Relaxed crystal structures

SrB4O7 (Pmn21), relaxed in r2SCAN+rVV10:
{"group": "Pmn2_1", "cell": {"a": 10.679, "b": 4.416, "c": 4.225}, "sites": [["Sr", "2a", 0, 0.289, 0], ["B", "4b", 0.3784, 0.1737, 1.0328], ["B", "4b", 0.2491, 0.6785, 1.0089], ["O", "2a", 0, 0.7249, 0.4267], ["O", "4b", 0.3594, 0.856, -0.0399], ["O", "4b", 0.3647, 0.2244, 0.3704], ["O", "4b", 0.2232, 0.6333, 0.3666]]}

CaB4O7 (R-3), relaxed in r2SCAN+rVV10:
{"group": "R-3", "cell": {"a": 4.482, "c": 20.88}, "sites": [["Ca", "3a", 0, 0, 0], ["B", "6c", 0, 0, 0.4343], ["B", "6c", 0, 0, 0.2554], ["O", "3b", 0, 0, 0.5], ["O", "18f", 0.3962, 0.3936, 0.0731]]}

BaB4O7 (R-3), relaxed in r2SCAN+rVV10:
{"group": "R-3", "cell": {"a": 4.596, "c": 22.721}, "sites": [["Ba", "3a", 0, 0, 0], ["B", "6c", 0, 0, 0.4397], ["B", "6c", 0, 0, 0.2474], ["O", "3b", 0, 0, 0.5], ["O", "18f", 0.4225, 0.4203, 0.0804]]}

MgB4O7 (R-3), relaxed in r2SCAN+rVV10:
{"group": "R-3", "cell": {"a": 4.367, "c": 19.515}, "sites": [["Mg", "3a", 0, 0, 0], ["B", "6c", 0, 0, 0.4297], ["B", "6c", 0, 0, 0.2624], ["O", "3b", 0, 0, 0.5], ["O", "18f", 0.3727, 0.3692, 0.067]]}

CaAl4O7 (R-3), relaxed in r2SCAN+rVV10:
{"group": "R-3", "cell": {"a": 5.253, "c": 22.472}, "sites": [["Ca", "3a", 0, 0, 0], ["Al", "6c", 0, 0, 0.425], ["Al", "6c", 0, 0, 0.2733], ["O", "3b", 0, 0, 0.5], ["O", "18f", 0.3661, 0.3749, 0.0596]]}

MgAl4O7 (R-3), relaxed in r2SCAN+rVV10:
{"group": "R-3", "cell": {"a": 4.934, "c": 22.448}, "sites": [["Mg", "3a", 0, 0, 0], ["Al", "6c", 0, 0, 0.4257], ["Al", "6c", 0, 0, 0.3143], ["O", "3b", 0, 0, 0.5], ["O", "18f", 0.345, 0.3707, 0.0475]]}

BaAl4O7 (P-31c), relaxed in r2SCAN+rVV10:
{"group": "P-31c", "cell": {"a": 4.884, "c": 13.358}, "sites": [["Ba", "2c", "1/3", "2/3", 0.25], ["Al", "4f", "1/3", "2/3", -0.0054], ["Al", "4e", 0, 0, 0.1167], ["O", "2a", 0, 0, 0.25], ["O", "12i", 0.3443, -0.0052, 0.079]]}
